Relaxed surfaces of Tm5Ti3N8 (R-3m)

Miller indices refer to the conventional cell with roughly a = 6.5 Å, c = 15.9 Å. A slab's termination, or an adsorbate's site, needn't be the most stable one. Unless it was free, the lattice is the bulk crystal's, which may come from another functional.

A (01-12) slab (24 N, 9 Ti and 15 Tm atoms), relaxed in r2SCAN with the first 16 atoms held:
48
Lattice="6.4459 0 0 0 6.4664 0 0 0 26.8655" pbc="T T F"
N 3.223 6.417 12.215
Tm 1.611 1.668 12.286
Tm 4.834 1.668 12.286
N 3.223 3.401 12.286
Ti 1.611 4.901 12.286
Ti 4.834 4.901 12.286
N 0 6.401 12.286
N 0 3.385 12.356
N 1.553 4.853 14.486
N 4.892 4.853 14.486
Tm 0 0.061 14.568
Tm 3.223 0.061 14.568
Ti 0 3.295 14.568
Tm 3.223 3.295 14.568
N 1.553 1.737 14.65
N 4.892 1.737 14.65
N 0 0.154 7.696
N 0 3.137 7.736
N 3.223 3.103 7.7
Tm 1.614 4.891 7.683
Tm 4.832 4.891 7.683
N 3.223 0.155 7.82
Ti 1.643 1.634 7.941
Ti 4.803 1.634 7.941
N 1.658 1.612 9.898
N 4.788 1.612 9.898
Tm 0 0.023 10.01
Tm 0 3.323 10.032
Tm 3.223 3.306 10.014
N 1.676 4.954 9.99
N 4.77 4.954 9.99
Ti 3.223 6.436 10.02
Ti 1.568 1.708 16.838
Ti 4.878 1.708 16.838
N 0 3.2 16.838
Tm 1.598 4.901 16.827
Tm 4.848 4.901 16.827
N 0 0.198 16.9
N 3.223 0.163 16.904
N 3.223 3.205 16.897
Ti 3.223 0.16 18.836
N 1.698 1.621 19.002
N 4.748 1.621 19.002
Tm 0 3.291 19.084
N 1.667 4.998 19.115
N 4.779 4.998 19.115
Tm 0 0.082 19.175
Tm 3.223 3.327 19.165
